Relaxed crystal structures

CrTiF8 (I4/mcm), relaxed in r2SCAN+U+rVV10:
{"group": "I4/mcm", "cell": {"a": 5.319, "c": 21.167}, "sites": [["Cr", "4d", 0, 0.5, 0], ["Ti", "4b", 0, 0.5, 0.25], ["F", "8g", 0, 0.5, 0.0817], ["F", "8h", 0.2471, 0.7471, 0], ["F", "16l", 0.184, 0.684, 0.1974]]}

CrTiF8 (P-1), relaxed in r2SCAN+U+rVV10:
{"group": "P-1", "cell": {"a": 5.438, "b": 4.915, "c": 5.36, "alpha": 89.88, "beta": 122.37, "gamma": 90.26}, "sites": [["Cr", "1a", 0, 0, 0], ["Ti", "1g", 0, 0.5, 0.5], ["F", "2i", 0.3471, 0.1364, 0.2115], ["F", "2i", 0.643, 0.6356, 0.2847], ["F", "2i", 0.8887, 0.1974, 0.2295], ["F", "2i", 0.1107, 0.7054, 0.2624]]}

TiF4 (I4/mmm), relaxed in r2SCAN+U+rVV10:
{"group": "I4/mmm", "cell": {"a": 3.877, "c": 7.829}, "sites": [["Ti", "2a", 0, 0, 0], ["F", "4c", 0, 0.5, 0], ["F", "4e", 0, 0, 0.2277]]}

CrTiF8 (Cmm2), relaxed in r2SCAN+U+rVV10:
{"group": "Cmm2", "cell": {"a": 6.479, "b": 6.501, "c": 5.6}, "sites": [["Cr", "2a", 0, 0, 0.158], ["Ti", "2b", 0, 0.5, 0.8568], ["F", "4d", 0.198, 0, 0.3574], ["F", "4d", 0.2044, 0, 0.9031], ["F", "4e", 0, 0.2903, 0.1241], ["F", "4e", 0, 0.2981, 0.6522]]}

CrTiF8 (P-1), relaxed in r2SCAN+U+rVV10:
{"group": "P-1", "cell": {"a": 8.51, "b": 8.559, "c": 7.345, "alpha": 77.92, "beta": 101.17, "gamma": 93.21}, "sites": [["Cr", "2i", 0.2675, 0.1767, 0.0351], ["Cr", "2i", 0.8321, 0.2517, 0.4045], ["Ti", "2i", 0.8323, 0.2683, 0.8921], ["Ti", "2i", 0.2797, 0.1801, 0.538], ["F", "2i", 0.4672, 0.161, 0.0384], ["F", "2i", 0.2654, 0.375, 0.0425], ["F", "2i", 0.0431, 0.163, 0.0271], ["F", "2i", 0.2403, 0.9565, 0.0249], ["F", "2i", 0.2925, 0.1168, 0.3042], ["F", "2i", 0.2231, 0.2247, 0.7643], ["F", "2i", 0.6413, 0.3319, 0.7781], ["F", "2i", 0.9421, 0.4437, 0.833], ["F", "2i", 0.8062, 0.2997, 0.1344], ["F", "2i", 0.8713, 0.1905, 0.674], ["F", "2i", 0.4539, 0.0821, 0.6627], ["F", "2i", 0.3524, 0.3717, 0.4642], ["F", "2i", 0.0558, 0.2424, 0.4143], ["F", "2i", 0.1608, 0.968, 0.6024], ["F", "2i", 0.6293, 0.2329, 0.3917], ["F", "2i", 0.8518, 0.4494, 0.4154]]}

CrTiF8 (P-1), relaxed in r2SCAN+U+rVV10:
{"group": "P-1", "cell": {"a": 7.898, "b": 4.768, "c": 7.231, "alpha": 90.39, "beta": 76.82, "gamma": 69.93}, "sites": [["Cr", "2i", 0.31, 0.8595, 0.7825], ["Ti", "2i", 0.2861, 0.8705, 0.2883], ["F", "2i", 0.1154, 0.7782, 0.8732], ["F", "2i", 0.2102, 0.2209, 0.7342], ["F", "2i", 0.1823, 0.6241, 0.2303], ["F", "2i", 0.0894, 0.175, 0.397], ["F", "2i", 0.3155, 0.9909, 0.0313], ["F", "2i", 0.3211, 0.7201, 0.53], ["F", "2i", 0.547, 0.9066, 0.6875], ["F", "2i", 0.4649, 0.4704, 0.813]]}

CrTiF8 (P-1), relaxed in r2SCAN+U+rVV10:
{"group": "P-1", "cell": {"a": 8.607, "b": 8.607, "c": 7.251, "alpha": 100.72, "beta": 100.77, "gamma": 67.82}, "sites": [["Cr", "2i", 0.1891, 0.1933, 0.1164], ["Cr", "2i", 0.7375, 0.2559, 0.5051], ["Ti", "2i", 0.2, 0.195, 0.6202], ["Ti", "2i", 0.7353, 0.2728, -0.002], ["F", "2i", 0.3858, 0.1955, 0.1133], ["F", "2i", 0.0924, 0.3971, 0.2121], ["F", "2i", 0.9795, 0.1592, 0.1013], ["F", "2i", 0.2607, 0.9618, 0.0099], ["F", "2i", 0.2487, 0.1213, 0.3618], ["F", "2i", 0.1186, 0.2499, 0.8633], ["F", "2i", 0.526, 0.3438, 0.8907], ["F", "2i", 0.7822, 0.454, 0.005], ["F", "2i", 0.6827, 0.3143, 0.2515], ["F", "2i", 0.8128, 0.1841, 0.7496], ["F", "2i", 0.4071, 0.0918, 0.7171], ["F", "2i", 0.1991, 0.3967, 0.6153], ["F", "2i", 0.9559, 0.2619, 0.5085], ["F", "2i", 0.1609, 0.9734, 0.6001], ["F", "2i", 0.5537, 0.2186, 0.49], ["F", "2i", 0.6664, 0.4632, 0.6018]]}

CrTiF8 (P-1), relaxed in r2SCAN+U+rVV10:
{"group": "P-1", "cell": {"a": 11.384, "b": 11.433, "c": 7.584, "alpha": 89.82, "beta": 90.14, "gamma": 119.98}, "sites": [["Cr", "2i", 0.5433, 0.8273, 0.1222], ["Cr", "2i", 0.1718, 0.7131, 0.1207], ["Ti", "2i", 0.2828, 0.4487, 0.1236], ["Ti", "2i", 0.5533, 0.8316, 0.6253], ["Ti", "2i", 0.1709, 0.7238, 0.6239], ["Cr", "2i", 0.2823, 0.4582, 0.6266], ["F", "2i", 0.695, 0.8331, 0.1046], ["F", "2i", 0.1714, 0.8614, 0.1009], ["F", "2i", 0.1328, 0.2957, 0.1019], ["F", "2i", 0.5962, 0.9963, 0.1105], ["F", "2i", 0.0012, 0.6017, 0.1073], ["F", "2i", 0.4034, 0.3968, 0.1105], ["F", "2i", 0.3617, 0.8028, 0.1441], ["F", "2i", 0.1948, 0.5587, 0.1428], ["F", "2i", 0.4449, 0.6405, 0.1439], ["F", "2i", 0.7001, 0.8203, 0.6441], ["F", "2i", 0.1748, 0.8773, 0.6449], ["F", "2i", 0.1301, 0.3123, 0.6443], ["F", "2i", 0.6222, 0.0064, 0.6405], ["F", "2i", 0.9962, 0.6112, 0.6407], ["F", "2i", 0.3882, 0.3926, 0.642], ["F", "2i", 0.3687, 0.8114, 0.6056], ["F", "2i", 0.1948, 0.5596, 0.6042], ["F", "2i", 0.4403, 0.6324, 0.6041], ["F", "2i", 0.5564, 0.8366, 0.3726], ["F", "2i", 0.1622, 0.7181, 0.3714], ["F", "2i", 0.2815, 0.4451, 0.3758], ["F", "2i", 0.5131, 0.8054, 0.8746], ["F", "2i", 0.1966, 0.7075, 0.8735], ["F", "2i", 0.292, 0.4887, 0.8745]]}

CrTiF8 (C2/c), relaxed in r2SCAN+U+rVV10:
{"group": "I2/a", "cell": {"a": 12.82, "b": 5.948, "c": 12.808, "beta": 89.88}, "sites": [["Cr", "8f", 0.8688, 0.0256, 0.1291], ["Ti", "8f", 0.6213, 0.7148, 0.1185], ["F", "8f", 0.8806, 0.7826, 0.0286], ["F", "8f", 0.8786, 0.7845, 0.2297], ["F", "8f", 0.8627, 0.2067, 0.0262], ["F", "8f", 0.8612, 0.2143, 0.2289], ["F", "8f", 0.7233, 0.9707, 0.1299], ["F", "8f", 0.5163, -0.0382, 0.1308], ["F", "8f", 0.7268, 0.5298, 0.1117], ["F", "8f", 0.5198, 0.5194, 0.1137]]}

CrTiF8 (P41212), relaxed in r2SCAN+U+rVV10:
{"group": "P4_12_12", "cell": {"a": 7.989, "c": 7.637}, "sites": [["Cr", "4a", 0.1362, 0.1362, 0], ["Ti", "4a", 0.8541, 0.8541, 0], ["F", "8b", 0.1045, 0.8976, 0.0027], ["F", "8b", 0.3478, 0.1124, 0.0036], ["F", "8b", 0.8794, 0.638, 0.0042], ["F", "8b", 0.1265, 0.1313, 0.2494]]}

CrTiF8 (P-1), relaxed in r2SCAN+U+rVV10:
{"group": "P-1", "cell": {"a": 7.184, "b": 4.749, "c": 7.218, "alpha": 90.18, "beta": 103.01, "gamma": 90.02}, "sites": [["Cr", "2i", 0.3016, 0.7553, 0.6883], ["Ti", "2i", 0.2837, 0.7447, 0.1837], ["F", "2i", 0.097, 0.5737, 0.6864], ["F", "2i", 0.2047, 0.0631, 0.5879], ["F", "2i", 0.1878, 0.4303, 0.0775], ["F", "2i", 0.0762, 0.9266, 0.1919], ["F", "2i", 0.3128, 0.8877, 0.9413], ["F", "2i", 0.314, 0.6156, 0.4428], ["F", "2i", 0.5476, 0.9363, 0.7086], ["F", "2i", 0.4571, 0.451, 0.793]]}

CrTiF8 (I41/a), relaxed in r2SCAN+U+rVV10:
{"group": "I4_1/a", "origin": 1, "cell": {"a": 15.993, "c": 7.641}, "sites": [["Cr", "16f", 0.1439, 0.0894, 0.2505], ["Ti", "16f", 0.9077, 0.1485, 0.2498], ["F", "16f", 0.246, 0.0574, 0.2523], ["F", "16f", 0.1627, 0.1944, 0.2525], ["F", "16f", 0.0273, 0.1083, 0.2483], ["F", "16f", 0.1101, 0.9751, 0.2484], ["F", "16f", 0.8006, 0.1682, 0.2521], ["F", "16f", 0.9434, 0.2517, 0.252], ["F", "16f", 0.1367, 0.085, 0.4997], ["F", "16f", 0.1393, 0.0867, 0.0007]]}

CrTiF8 (P-1), relaxed in r2SCAN+U+rVV10:
{"group": "P-1", "cell": {"a": 11.269, "b": 9.421, "c": 7.513, "alpha": 89.91, "beta": 90.12, "gamma": 83.13}, "sites": [["Cr", "2i", 0.3444, 0.3589, 0.1185], ["Cr", "2i", 0.0395, 0.2401, 0.1197], ["Ti", "2i", 0.3131, 0.9613, 0.1223], ["Ti", "2i", 0.3499, 0.368, 0.6243], ["Ti", "2i", 0.031, 0.2523, 0.624], ["Cr", "2i", 0.3054, 0.9738, 0.6261], ["F", "2i", 0.2952, 0.535, 0.0893], ["F", "2i", 0.4945, 0.362, 0.0954], ["F", "2i", 0.9456, 0.3945, 0.0908], ["F", "2i", 0.9412, 0.1163, 0.0998], ["F", "2i", 0.2506, 0.8042, 0.0893], ["F", "2i", 0.465, 0.8967, 0.105], ["F", "2i", 0.1573, 0.0782, 0.1551], ["F", "2i", 0.1744, 0.3377, 0.1529], ["F", "2i", 0.359, 0.1621, 0.1555], ["F", "2i", 0.316, 0.5506, 0.6599], ["F", "2i", 0.5058, 0.353, 0.6473], ["F", "2i", 0.9408, 0.4147, 0.6534], ["F", "2i", 0.9253, 0.1319, 0.6486], ["F", "2i", 0.2354, 0.8247, 0.6526], ["F", "2i", 0.4507, 0.8991, 0.6494], ["F", "2i", 0.1547, 0.082, 0.591], ["F", "2i", 0.1757, 0.3497, 0.5961], ["F", "2i", 0.3586, 0.1559, 0.5907], ["F", "2i", 0.355, 0.3831, 0.3702], ["F", "2i", 0.0163, 0.2525, 0.3705], ["F", "2i", 0.3165, 0.9455, 0.3757], ["F", "2i", 0.3242, 0.3228, 0.872], ["F", "2i", 0.0765, 0.2333, 0.8727], ["F", "2i", 0.2943, 1.0158, 0.8742]]}

CrTiF8 (P21), relaxed in r2SCAN+U+rVV10:
{"group": "P2_1", "cell": {"a": 7.159, "b": 4.74, "c": 7.223, "beta": 103.18}, "sites": [["Cr", "2a", 0.2981, 0.7553, 0.4375], ["Ti", "2a", 0.2863, 0.743, 0.9339], ["F", "2a", 0.095, 0.5709, 0.4378], ["F", "2a", 0.1983, 0.0619, 0.3372], ["F", "2a", 0.1907, 0.4295, 0.8234], ["F", "2a", 0.0764, 0.9247, 0.9385], ["F", "2a", 0.311, 0.8891, 0.6885], ["F", "2a", 0.3132, 0.6144, 0.1944], ["F", "2a", 0.5443, 0.9452, 0.4549], ["F", "2a", 0.4537, 0.0584, 0.0399]]}

CrTiF8 (P-1), relaxed in r2SCAN+U:
{"group": "P-1", "cell": {"a": 11.762, "b": 9.751, "c": 7.556, "alpha": 90.39, "beta": 90.24, "gamma": 78.96}, "sites": [["Cr", "2i", 0.3233, 0.3529, 0.124], ["Cr", "2i", 0.0368, 0.2391, 0.1215], ["Ti", "2i", 0.3162, 0.9633, 0.1217], ["Ti", "2i", 0.3258, 0.3622, 0.6289], ["Ti", "2i", 0.0271, 0.2474, 0.6253], ["Cr", "2i", 0.3087, 0.975, 0.6256], ["F", "2i", 0.269, 0.5266, 0.0996], ["F", "2i", 0.4674, 0.352, 0.1013], ["F", "2i", 0.9462, 0.398, 0.1078], ["F", "2i", 0.9409, 0.1298, 0.0935], ["F", "2i", 0.2663, 0.809, 0.0877], ["F", "2i", 0.4656, 0.9006, 0.1106], ["F", "2i", 0.1563, 0.0772, 0.1419], ["F", "2i", 0.1641, 0.3304, 0.1589], ["F", "2i", 0.3494, 0.1585, 0.1563], ["F", "2i", 0.2813, 0.541, 0.662], ["F", "2i", 0.4757, 0.3469, 0.6531], ["F", "2i", 0.9327, 0.4086, 0.6425], ["F", "2i", 0.9302, 0.1335, 0.6539], ["F", "2i", 0.252, 0.8282, 0.6515], ["F", "2i", 0.453, 0.9028, 0.639], ["F", "2i", 0.1557, 0.0795, 0.6033], ["F", "2i", 0.1611, 0.3415, 0.5986], ["F", "2i", 0.3469, 0.1539, 0.5937], ["F", "2i", 0.3326, 0.3746, 0.3754], ["F", "2i", 0.018, 0.2388, 0.3723], ["F", "2i", 0.3123, 0.9521, 0.3743], ["F", "2i", 0.3049, 0.3207, 0.8769], ["F", "2i", 0.068, 0.2401, 0.8746], ["F", "2i", 0.3011, 0.0127, 0.8739]]}

CrTiF8 (P21/c), relaxed in r2SCAN+U+rVV10:
{"group": "P2_1/n", "cell": {"a": 14.331, "b": 4.755, "c": 7.22, "beta": 103.24}, "sites": [["Cr", "4e", 0.9009, 0.7568, 0.6886], ["Ti", "4e", 0.8913, 0.7437, 0.1828], ["F", "4e", 0.7983, 0.5758, 0.6872], ["F", "4e", 0.8524, 0.0653, 0.5887], ["F", "4e", 0.8424, 0.4328, 0.0733], ["F", "4e", 0.7873, 0.9279, 0.1879], ["F", "4e", 0.9061, 0.8894, 0.9408], ["F", "4e", 0.9071, 0.6184, 0.4428], ["F", "4e", 0.0244, 0.9364, 0.7098], ["F", "4e", 0.979, 0.4518, 0.7937]]}

CrTiF8 (P21), relaxed in r2SCAN+U+rVV10:
{"group": "P2_1", "cell": {"a": 4.997, "b": 5.291, "c": 17.903, "beta": 90.05}, "sites": [["Cr", "2a", 0.1573, 0, 0.0587], ["Cr", "2a", 0.3416, 0.2538, 0.8137], ["Ti", "2a", 0.1778, 0.0305, 0.561], ["Ti", "2a", 0.3238, 0.2509, 0.3063], ["F", "2a", 0.0325, 0.719, 0.508], ["F", "2a", 0.0409, 0.2625, 0.2489], ["F", "2a", 0.0376, 0.6874, 0.0135], ["F", "2a", 0.0677, 0.2646, 0.757], ["F", "2a", 0.1586, 0.4674, 0.3787], ["F", "2a", 0.1703, 0.4619, 0.8866], ["F", "2a", 0.2316, 0.2671, 0.1076], ["F", "2a", 0.2534, 0.2954, 0.6145], ["F", "2a", 0.248, 0.9821, 0.3585], ["F", "2a", 0.2668, 0.9887, 0.8632], ["F", "2a", 0.3299, 0.7964, 0.1321], ["F", "2a", 0.341, 0.8071, 0.6324], ["F", "2a", 0.4331, 0.9897, 0.0026], ["F", "2a", 0.4587, 0.02, 0.5032], ["F", "2a", 0.4648, 0.5633, 0.2565], ["F", "2a", 0.469, 0.5602, 0.7648]]}

TiF4 (P212121), relaxed in r2SCAN+U+rVV10:
{"group": "P2_12_12_1", "cell": {"a": 4.967, "b": 5.395, "c": 9.014}, "sites": [["Ti", "4a", 0.1785, 0.1035, 0.1288], ["F", "4a", 0.0273, 0.4048, 0.2389], ["F", "4a", 0.0381, 0.8836, 0.7434], ["F", "4a", 0.1579, 0.6668, 0.4914], ["F", "4a", 0.2327, 0.1471, 0.5173]]}
